Relaxed point defects in C6H4B2N2SeCl6 (C2/c)

Each is one defect in a periodic cell, named by the atoms that it adds and removes. Nearby atoms may have rearranged, and its site needn't be the most stable one. Unless it was free, the lattice is the bulk crystal's, which may come from another functional.

Zn in place of one C atom (B8C23Cl24H16N8Se4Zn, charge +1, atomic moments summing to 0.6 μB), loosely relaxed in r2SCAN+rVV10:
84
Lattice="1.4527 5.7457 7.7883 -1.4527 5.7457 -7.7883 -14.7851 0 -0.0784" pbc="T T T"
Cl -7.868 5.634 -6.21
C -3.074 5.567 -6.189
H -3.039 6.65 -6.245
C -4.194 4.845 -5.864
Se -10.386 6.576 -5.806
H -5.164 5.237 -5.592
B -13.163 7.55 -5.251
Cl -13.193 5.551 -5.168
Zn -15.38 4.569 -4.974
Cl -10.109 3.403 -4.161
Cl -13.634 8.149 -3.617
Cl -1.985 3.857 -3.109
H -13.234 5.419 -3.002
Cl -9.753 9.032 -2.75
H -3.442 6.932 -2.607
B -10.485 3.896 -2.445
H -4.649 4.779 -2.331
Cl -10.574 5.798 -2.294
C -4.492 6.9 -2.348
N -4.737 9.347 -2.259
C -5.171 5.721 -2.191
C -5.217 8.098 -2.161
C -12.563 2.308 -2.071
N -11.929 3.5 -2.083
C -6.553 5.683 -1.85
C -13.975 2.389 -1.799
C -6.62 8.059 -1.833
H -7.038 4.719 -1.736
C -7.283 6.826 -1.665
N -7.169 9.277 -1.715
N -14.428 3.661 -1.621
Se -13.029 4.908 -1.599
H -1.033 1.279 -1.499
B -1.041 4.221 -1.417
Cl -0.851 6.055 -1.427
H -8.33 6.803 -1.398
Cl -2.106 9.123 -1.389
B -8.652 9.686 -1.426
Cl -9.296 3.248 -1.225
Cl -5.839 2.264 -0.274
Cl -13.048 8.048 -0.272
Cl -2.056 3.553 -0.096
Cl -9.166 9.098 0.234
H -14.566 10.701 0.424
Cl -5.542 8.23 1.148
Cl -12.852 2.264 1.211
B -13.82 7.447 1.252
C -0.435 10.464 1.346
B -6.295 1.754 1.414
H -6.593 4.64 1.384
Cl -13.783 5.636 1.521
N -0.493 7.899 1.475
C -0.985 9.125 1.472
C -7.652 4.631 1.611
H -7.882 6.743 1.623
N -7.783 2.19 1.71
C -8.376 5.784 1.743
C -8.332 3.406 1.786
Se -1.791 6.627 1.894
C -2.372 9.216 1.857
C -9.77 5.757 2.035
C -9.744 3.378 2.078
H -10.296 6.702 2.131
N -2.941 8.042 2.077
N -10.231 2.127 2.207
C -10.46 4.585 2.206
H -11.516 4.576 2.438
Cl -4.333 5.774 2.454
B -4.405 7.661 2.46
Cl -5.169 2.432 2.676
Cl -12.809 8.208 2.737
Cl -1.424 3.554 3.47
Cl -4.803 8.303 4.115
B -1.838 4.077 5.179
H -9.429 6.758 5.293
H -10.822 4.717 5.359
Cl -1.905 5.938 5.352
C -11.282 5.687 5.52
C -10.493 6.813 5.483
H -13.269 4.856 5.772
Se -4.533 4.886 5.828
C -12.676 5.766 5.77
C -13.302 6.972 6.014
Cl -7.161 5.801 6.294

Zn in place of one C atom (B8C23Cl24H16N8Se4Zn, charge +3, atomic moments summing to 0.5 μB), relaxed in r2SCAN+rVV10:
84
Lattice="1.4527 5.7457 7.7883 -1.4527 5.7457 -7.7883 -14.7851 0 -0.0784" pbc="T T T"
C -3.377 5.372 -6.677
C -4.398 4.568 -6.145
Cl -7.908 5.454 -6.114
H -5.413 4.857 -5.91
Se -10.381 6.491 -5.758
B -13.107 7.545 -5.376
Cl -13.493 5.697 -5.348
Cl -2.003 7.688 -4.942
Cl -6.578 7.903 -4.888
Cl -9.909 3.313 -4.117
Zn -15.322 6.288 -3.843
Cl -13.685 8.166 -3.694
Cl -1.727 4.219 -3.417
Cl -9.87 8.969 -2.65
B -10.382 3.867 -2.465
Cl -10.474 5.759 -2.35
C -12.522 2.326 -2.223
N -11.895 3.503 -2.219
H -3.485 6.988 -2.158
C -13.946 2.431 -1.988
C -4.549 6.96 -1.972
H -4.648 4.83 -1.942
N -4.871 9.435 -1.927
B -3.551 10.032 -1.939
H -1.028 1.329 -1.771
N -14.345 3.702 -1.792
Se -12.937 4.917 -1.839
C -5.21 5.755 -1.842
C -5.295 8.137 -1.845
Cl -2.093 9.107 -1.773
B -0.988 4.244 -1.635
C -6.599 5.675 -1.567
C -6.714 8.052 -1.602
H -7.064 4.7 -1.463
N -7.324 9.245 -1.546
Cl -0.823 6.15 -1.395
C -7.357 6.808 -1.436
B -8.84 9.616 -1.296
H -8.416 6.774 -1.218
Cl -9.369 3.214 -1.105
Cl -2.057 3.513 -0.422
Cl -13.08 8.168 -0.389
Cl -5.729 2.125 -0.076
Cl -9.34 9.068 0.357
H -14.548 10.781 0.538
H -2.068 0.66 0.823
Cl -12.672 2.551 1.042
C -0.706 10.412 0.997
B -13.601 7.577 1.258
Cl -13.6 5.699 1.407
Cl -5.406 7.913 1.378
C -0.975 9.07 1.452
B -6.246 1.58 1.586
H -6.411 4.475 1.635
N -0.324 7.937 1.58
N -7.722 2.064 1.844
C -7.482 4.503 1.8
H -7.64 6.62 1.824
C -2.363 9.011 1.832
H -14.296 2.307 1.949
C -8.22 3.305 1.918
C -8.174 5.68 1.906
C -9.646 3.328 2.134
C -9.58 5.704 2.124
Se -1.444 6.545 2.143
N -10.185 2.088 2.208
C -10.321 4.555 2.245
H -10.08 6.666 2.2
N -2.779 7.832 2.213
H -11.389 4.601 2.414
Cl -12.538 8.276 2.573
Cl -4.05 5.496 2.688
B -4.217 7.368 2.654
Cl -4.59 8.056 4.298
H -9.383 6.766 5.183
H -10.794 4.733 5.279
C -11.246 5.712 5.404
C -10.45 6.822 5.36
H -13.242 4.902 5.605
C -12.653 5.813 5.604
Cl -2.013 6.018 5.731
C -13.29 7.015 5.793
Se -4.821 4.93 6.005
Cl -7.298 5.756 6.386

Zn in place of one C atom (B8C23Cl24H16N8Se4Zn, charge -1, atomic moments summing to 0.6 μB), loosely relaxed in r2SCAN+rVV10:
84
Lattice="1.4527 5.7457 7.7883 -1.4527 5.7457 -7.7883 -14.7851 0 -0.0784" pbc="T T T"
H -15.21 4.762 -6.525
C -1.484 4.744 -6.226
Cl -7.703 5.612 -6.152
H -1.709 6.857 -6.15
C -2.208 5.897 -6.06
C -3.598 5.875 -5.763
Se -10.284 6.647 -5.82
C -4.291 4.699 -5.638
H -4.12 6.817 -5.627
H -5.346 4.68 -5.398
Cl -12.943 5.709 -5.439
B -12.973 7.574 -5.345
Cl -9.977 3.367 -4.105
Cl -13.511 8.144 -3.695
Cl -2.129 3.418 -2.935
H -3.807 5.189 -2.637
Cl -9.808 9.144 -2.643
B -10.567 3.945 -2.477
Cl -10.61 5.81 -2.397
C -4.671 5.791 -2.366
N -4.571 9.559 -2.448
N -12.052 3.542 -2.265
C -12.584 2.317 -2.162
Zn -4.876 7.672 -2.237
H -5.77 4.019 -2.057
Se -13.244 4.888 -2.03
C -5.793 5.109 -2.029
C -13.992 2.344 -1.867
N -14.482 3.59 -1.778
C -6.782 8.036 -1.705
N -7.203 9.263 -1.66
C -7.08 5.623 -1.603
Cl -1.071 5.926 -1.589
B -1.172 4.059 -1.512
H -0.986 1.153 -1.422
H -7.793 4.834 -1.373
C -7.576 6.891 -1.437
B -8.616 9.797 -1.366
Cl -2.086 9.355 -1.296
Cl -9.607 3.244 -1.076
H -8.605 6.987 -1.093
Cl -12.931 8.188 -0.36
Cl -5.561 2.255 -0.129
Cl -1.794 3.495 0.107
Cl -9.171 9.284 0.326
Cl -5.074 8.129 0.772
Cl -12.597 2.495 1.109
B -13.483 7.611 1.285
Cl -13.52 5.744 1.37
B -6.122 1.73 1.517
H -6.311 4.639 1.475
N -0.178 8.034 1.605
C -7.37 4.657 1.698
H -7.54 6.774 1.694
C -0.713 9.264 1.698
N -7.592 2.21 1.765
C -8.064 5.832 1.822
Se -1.386 6.695 1.837
C -8.088 3.454 1.851
N -2.626 7.997 2.048
C -2.124 9.242 1.976
C -9.503 3.475 2.117
C -9.459 5.853 2.099
N -10.038 2.247 2.197
Cl -3.963 5.658 2.152
H -9.959 6.813 2.186
B -4.104 7.519 2.212
C -10.185 4.701 2.251
H -11.247 4.718 2.459
Cl -12.413 8.256 2.636
Cl -5.047 2.392 2.851
Cl -1.075 3.686 3.493
Cl -4.812 8.08 3.79
B -1.728 4.325 5.123
Cl -1.645 6.18 5.17
H -9.388 6.814 5.264
H -10.678 4.73 5.525
C -10.449 6.838 5.479
C -11.177 5.688 5.629
Se -4.429 4.906 5.698
C -12.57 5.714 5.918
H -13.107 4.775 6.016
C -13.258 6.888 6.075
Cl -7.122 5.906 6.311

Mo in place of one Cl atom (B8C24Cl23H16MoN8Se4, charge -1), loosely relaxed in r2SCAN+rVV10:
84
Lattice="1.4527 5.7457 7.7883 -1.4527 5.7457 -7.7883 -14.7851 0 -0.0784" pbc="T T T"
Cl -7.601 5.721 -6.385
Cl -12.975 5.504 -6.261
H -15.397 4.694 -6.221
C -1.675 4.67 -5.954
Se -10.133 6.574 -5.985
H -1.918 6.782 -5.857
C -2.411 5.82 -5.79
C -3.799 5.79 -5.53
C -4.477 4.601 -5.417
H -4.338 6.724 -5.412
H -5.536 4.567 -5.207
Cl -10.088 3.481 -4.344
Cl -9.637 9.093 -2.908
B -10.669 4.076 -2.704
Cl -2.28 3.237 -2.588
Cl -10.695 5.937 -2.626
N -12.108 3.65 -2.436
H -3.409 6.821 -2.447
B -3.169 9.708 -2.426
C -12.57 2.38 -2.243
H -4.659 4.707 -2.19
C -4.47 6.823 -2.243
N -4.637 9.274 -2.182
Se -13.364 4.965 -2.133
C -5.18 5.656 -2.099
C -5.168 8.036 -2.107
C -6.58 8.038 -1.854
C -6.571 5.658 -1.834
N -7.102 9.279 -1.772
C -13.916 2.369 -1.685
N -14.498 3.599 -1.654
H -7.089 4.71 -1.725
C -7.282 6.828 -1.713
H -8.346 6.828 -1.512
B -8.572 9.715 -1.546
Cl -1.196 5.839 -1.45
Cl -9.596 3.4 -1.333
B -1.171 3.967 -1.306
C -14.426 1.172 -1.118
Cl -2.071 9.055 -1.104
H -14.067 10.543 -0.84
H -0.598 1.167 -0.533
Cl -5.467 2.433 -0.301
Mo -12.392 1.412 -0.218
Cl -13.117 8.162 -0.23
Cl -9.141 9.114 0.089
Cl -1.703 3.448 0.383
Cl -5.363 8.13 1.162
B -6.102 1.875 1.322
H -6.479 4.744 1.341
Cl -13.674 5.681 1.445
B -13.67 7.553 1.419
N -7.567 2.247 1.521
C -7.542 4.695 1.543
B -11.408 1.569 1.732
C -8.181 3.452 1.651
C -8.29 5.841 1.726
H -7.801 6.807 1.661
N -0.353 7.957 1.771
N -10.077 2.092 1.896
C -9.579 3.385 1.907
C -0.895 9.186 1.921
C -9.666 5.775 2.001
Se -1.57 6.605 1.953
C -10.317 4.558 2.091
H -10.231 6.691 2.141
Cl -12.945 2.409 2.172
N -2.806 7.91 2.237
C -2.299 9.157 2.192
H -11.378 4.523 2.295
Cl -4.183 5.6 2.354
B -4.266 7.46 2.48
Cl -5.058 2.481 2.716
Cl -12.581 8.196 2.753
Cl -1.196 3.388 3.692
Cl -4.814 7.99 4.147
H -9.349 6.946 5.033
Cl -1.744 5.82 5.446
C -10.358 6.932 5.425
Se -4.416 4.854 5.799
H -10.328 4.82 5.877
C -10.929 5.723 5.915
Cl -7.068 5.842 6.181
C -12.214 5.717 6.541

Mo in place of one Cl atom (B8C24Cl23H16MoN8Se4, charge +1, atomic moments summing to 1.8 μB), relaxed in r2SCAN+rVV10:
84
Lattice="1.4527 5.7457 7.7883 -1.4527 5.7457 -7.7883 -14.7851 0 -0.0784" pbc="T T T"
Cl -7.575 5.705 -6.467
H -15.166 4.626 -6.165
Se -10.03 6.645 -5.978
C -1.449 4.66 -5.921
Cl -12.948 5.841 -5.796
C -2.14 5.84 -5.786
H -1.606 6.785 -5.831
C -3.544 5.85 -5.578
C -4.282 4.69 -5.524
H -5.351 4.704 -5.356
H -4.047 6.802 -5.45
B -12.579 7.407 -5.114
Cl -9.97 3.372 -4.093
Cl -13.614 8.173 -3.968
Cl -9.791 9.114 -2.669
Cl -2.674 3.149 -2.56
Cl -10.87 5.854 -2.556
H -3.632 6.707 -2.634
B -10.72 3.955 -2.528
B -3.246 9.593 -2.532
N -12.18 3.489 -2.397
Se -13.436 4.8 -2.418
C -4.675 6.747 -2.356
H -4.972 4.644 -2.324
N -4.742 9.201 -2.3
N -14.703 3.46 -2.174
C -5.43 5.617 -2.188
C -5.311 7.992 -2.184
C -12.699 2.249 -2.149
C -14.115 2.229 -2.003
Cl -1.341 5.81 -1.856
C -6.714 8.053 -1.864
C -6.811 5.677 -1.846
N -7.173 9.31 -1.775
B -1.306 3.876 -1.686
H -7.36 4.749 -1.721
C -7.462 6.87 -1.678
H -8.513 6.919 -1.421
B -8.612 9.81 -1.442
H -14.548 10.436 -1.393
Cl -2.215 8.943 -1.153
Cl -9.732 3.455 -1.053
Cl -13.296 7.641 -0.504
Cl -5.51 2.413 -0.391
Mo -14.5 5.531 0.01
Cl -1.465 3.635 0.219
Cl -9.054 9.319 0.27
Cl -12.963 4.136 0.992
Cl -5.242 8.203 1.051
B -5.973 1.841 1.263
H -6.248 4.707 1.261
B -13.749 7.278 1.29
N -7.447 2.275 1.595
C -7.274 4.708 1.604
C -7.969 3.494 1.776
H -7.449 6.82 1.774
N -0.226 7.976 1.8
C -7.95 5.864 1.887
Se -1.411 6.609 1.938
C -0.723 9.211 1.938
C -2.151 9.208 2.123
N -9.843 2.208 2.246
C -9.349 3.474 2.195
Cl -4.034 5.65 2.187
N -2.691 7.979 2.153
C -9.301 5.843 2.322
B -4.145 7.521 2.361
C -10.011 4.676 2.476
H -9.787 6.788 2.535
Cl -12.406 7.359 2.454
Cl -4.877 2.433 2.59
H -11.043 4.689 2.795
Cl -1.203 3.246 3.625
Cl -4.715 7.988 4.04
Cl -1.817 5.707 5.309
H -9.435 6.821 5.589
Se -4.454 4.831 5.71
C -10.509 6.808 5.729
H -10.627 4.705 6.049
C -11.189 5.632 5.991
C -13.329 6.784 6.082
C -12.583 5.623 6.179
Cl -7.049 5.919 6.169
H 0.382 6.767 6.296

Mo in place of one Cl atom (B8C24Cl23H16MoN8Se4, charge +3, atomic moments summing to 1.8 μB), loosely relaxed in r2SCAN+rVV10:
84
Lattice="1.4527 5.7457 7.7883 -1.4527 5.7457 -7.7883 -14.7851 0 -0.0784" pbc="T T T"
Cl -7.553 5.794 -6.408
Se -10.037 6.676 -5.96
H -1.347 6.467 -5.852
C -1.988 5.589 -5.8
Cl -13.067 5.872 -5.766
C -3.368 5.778 -5.48
C -4.24 4.728 -5.392
H -3.738 6.785 -5.305
H -5.287 4.859 -5.142
B -12.612 7.411 -5.084
Cl -9.886 3.418 -4.298
Cl -13.489 8.146 -3.792
Cl -2.394 3.185 -2.757
Cl -9.772 9.127 -2.83
B -10.54 3.98 -2.708
Cl -10.728 5.868 -2.669
N -12.034 3.505 -2.547
Se -13.255 4.822 -2.438
C -12.535 2.277 -2.348
H -3.467 6.963 -2.314
H -4.719 4.844 -2.171
C -13.949 2.278 -2.064
N -14.491 3.508 -2.139
C -5.247 5.787 -2.061
C -4.533 6.964 -2.138
C -5.246 8.16 -2.004
N -4.755 9.429 -2.032
C -6.653 5.76 -1.85
Cl -1.145 5.814 -1.882
B -1.132 3.98 -1.758
H -7.161 4.801 -1.792
C -6.677 8.134 -1.833
N -7.221 9.356 -1.766
B -3.417 9.965 -1.82
C -7.381 6.914 -1.735
H -8.454 6.911 -1.588
B -8.709 9.791 -1.515
H -0.869 1.078 -1.38
H -14.316 10.498 -1.358
Cl -9.576 3.436 -1.258
Cl -2.122 9.009 -1.172
Cl -5.484 2.505 -0.344
Cl -13.002 7.24 0.025
Cl -1.489 3.474 0.108
Cl -9.212 9.298 0.158
Cl -12.817 3.395 0.716
H -6.401 4.798 1.131
Cl -5.54 8.358 1.22
B -5.986 1.931 1.301
B -14.184 6.799 1.267
H -13.747 9.953 1.396
C -7.427 4.773 1.467
H -7.705 6.88 1.508
N -0.592 7.704 1.545
N -7.489 2.331 1.574
Mo 0.176 4.562 1.557
Se -2.031 6.578 1.619
C -8.064 3.535 1.691
C -8.162 5.91 1.671
C -0.003 10.095 1.737
C -0.875 8.99 1.785
C -9.448 3.481 2.093
C -9.519 5.852 2.091
C -2.277 9.181 2.134
N -9.895 2.205 2.201
H -10.056 6.786 2.235
N -2.967 8.044 2.179
C -10.17 4.662 2.307
Cl -4.415 5.802 2.446
B -4.454 7.707 2.527
H -11.201 4.632 2.623
Cl -4.925 2.536 2.657
Cl -13.427 6.189 2.892
Cl -0.914 3.552 3.266
Cl -4.846 8.267 4.194
H -9.294 6.826 5.188
C -10.345 6.82 5.447
Cl -1.794 5.929 5.735
H -10.461 4.736 5.838
Se -4.636 4.989 5.839
C -11.005 5.676 5.808
C -12.388 5.687 6.146
Cl -7.113 5.927 6.135
C -13.145 6.83 6.098

Mo in place of one Cl atom (B8C24Cl23H16MoN8Se4, charge +2, atomic moments summing to 0.9 μB), loosely relaxed in r2SCAN+rVV10:
84
Lattice="1.4527 5.7457 7.7883 -1.4527 5.7457 -7.7883 -14.7851 0 -0.0784" pbc="T T T"
Cl -7.736 5.642 -6.399
Cl -13.199 5.544 -6.35
Se -10.211 6.559 -6.325
H -15.243 4.337 -5.554
C -1.535 4.407 -5.444
C -4.395 4.508 -5.19
H -5.473 4.535 -5.091
C -2.201 5.557 -5.106
C -3.622 5.625 -5.038
H -1.643 6.448 -4.843
H -4.091 6.581 -4.828
Cl -10.172 3.358 -4.438
Cl -9.687 9.126 -3.012
B -10.422 4.018 -2.76
Cl -10.494 5.908 -2.788
Se -13.035 5.112 -2.466
N -11.883 3.679 -2.318
N -14.411 3.794 -2.193
H -3.399 6.967 -2.174
Cl -2.407 3.385 -2.086
B -0.962 4.335 -2.055
N -4.668 9.406 -2.132
C -12.464 2.542 -1.993
C -13.899 2.559 -2
Cl -1.033 6.085 -1.983
C -4.469 6.961 -2.033
C -5.184 8.172 -2.005
H -4.666 4.848 -1.908
C -5.181 5.801 -1.885
C -14.601 1.345 -1.758
C -6.612 8.17 -1.829
N -7.142 9.402 -1.847
H -0.898 1.342 -1.66
C -6.589 5.801 -1.699
C -7.315 6.961 -1.663
B -8.635 9.832 -1.692
H -7.095 4.85 -1.587
C -11.821 1.359 -1.495
Cl -9.193 3.444 -1.546
H -8.387 6.965 -1.515
H -10.746 1.366 -1.363
Cl -2.124 9.279 -0.959
Cl -5.505 2.356 -0.287
Cl -13.253 8.231 -0.228
Cl -9.222 9.328 -0.021
Mo -13.383 1.306 0.314
Cl -0.545 2.45 0.838
Cl -13.841 5.515 1.059
Cl -5.414 8.156 1.183
B -6.112 1.787 1.331
B -13.725 7.361 1.317
B -11.51 1.64 1.496
N -10.123 2.104 1.503
N -7.626 2.208 1.472
C -8.201 3.416 1.52
C -7.514 4.647 1.509
H -6.434 4.664 1.459
C -9.642 3.375 1.561
H -11.462 4.566 1.633
C -10.38 4.567 1.615
C -9.677 5.751 1.63
C -8.257 5.794 1.578
H -7.755 6.756 1.588
H -10.225 6.687 1.676
Se -1.692 6.503 1.791
N -0.393 7.782 1.794
C -0.856 8.995 2.121
N -2.848 7.833 2.197
Cl -4.26 5.556 2.28
C -2.279 9.036 2.313
B -4.338 7.423 2.457
Cl -12.748 2.362 2.616
Cl -5.12 2.359 2.735
Cl -12.554 7.746 2.688
Cl -1.15 3.38 3.832
Cl -4.799 7.943 4.141
Cl -1.764 5.945 5.336
B -1.73 4.08 5.424
Se -4.464 4.973 5.715
Cl -7.12 5.944 5.906
H -13.037 4.937 6.227
C -12.466 5.861 6.162
C -11.066 5.87 6.282
H -10.521 4.946 6.457

Mo in place of one Cl atom (B8C24Cl23H16MoN8Se4, atomic moments summing to 0.8 μB), loosely relaxed in r2SCAN+rVV10:
84
Lattice="1.4527 5.7457 7.7883 -1.4527 5.7457 -7.7883 -14.7851 0 -0.0784" pbc="T T T"
Cl -7.563 5.724 -6.402
Cl -12.935 5.503 -6.285
H -15.375 4.687 -6.193
Se -10.105 6.574 -5.977
C -1.655 4.664 -5.935
C -2.393 5.806 -5.77
H -1.907 6.773 -5.829
C -3.791 5.776 -5.515
C -4.472 4.595 -5.405
H -4.325 6.714 -5.399
H -5.532 4.561 -5.194
Cl -9.977 3.453 -4.274
Cl -9.656 9.085 -2.878
B -10.679 4.054 -2.691
Cl -2.336 3.259 -2.576
Cl -10.673 5.906 -2.597
N -12.141 3.651 -2.524
H -3.414 6.826 -2.411
B -3.173 9.722 -2.411
C -12.592 2.389 -2.26
H -4.678 4.719 -2.165
Se -13.388 4.968 -2.205
C -4.478 6.831 -2.215
N -4.652 9.283 -2.168
C -5.194 5.671 -2.078
C -5.175 8.048 -2.088
C -6.594 5.675 -1.824
C -6.594 8.053 -1.847
N -7.108 9.29 -1.776
C -13.95 2.377 -1.745
N -14.528 3.591 -1.723
H -7.11 4.725 -1.718
C -7.304 6.841 -1.708
Cl -1.201 5.847 -1.452
H -8.368 6.845 -1.516
B -8.589 9.727 -1.536
B -1.196 3.978 -1.318
Cl -9.758 3.321 -1.221
C -14.427 1.187 -1.132
Cl -2.086 9.063 -1.085
H -14.069 10.549 -0.874
H -0.602 1.18 -0.554
Cl -5.464 2.464 -0.283
Mo -12.366 1.404 -0.231
Cl -13.146 8.151 -0.248
Cl -9.116 9.139 0.112
Cl -1.669 3.453 0.384
Cl -5.352 8.125 1.182
B -6.075 1.878 1.337
H -6.461 4.744 1.352
Cl -13.683 5.672 1.444
B -13.653 7.54 1.405
N -7.544 2.249 1.555
C -7.522 4.698 1.56
H -7.79 6.81 1.649
B -11.373 1.565 1.731
C -8.161 3.455 1.679
C -8.274 5.843 1.727
N -0.346 7.953 1.783
N -10.052 2.091 1.93
C -9.557 3.387 1.936
C -0.878 9.176 1.935
C -9.65 5.775 2.004
Se -1.56 6.609 1.962
Cl -12.927 2.407 2.117
C -10.299 4.557 2.109
H -10.218 6.692 2.13
N -2.79 7.908 2.244
C -2.29 9.149 2.203
H -11.36 4.522 2.312
Cl -4.155 5.594 2.359
B -4.263 7.45 2.494
Cl -5.021 2.48 2.723
Cl -12.565 8.191 2.728
Cl -1.207 3.392 3.711
Cl -4.781 7.978 4.165
H -9.404 6.935 4.945
C -10.407 6.92 5.354
Cl -1.756 5.833 5.458
H -10.382 4.807 5.756
Se -4.428 4.861 5.801
C -10.974 5.716 5.815
Cl -7.083 5.848 6.155
C -12.219 5.723 6.504
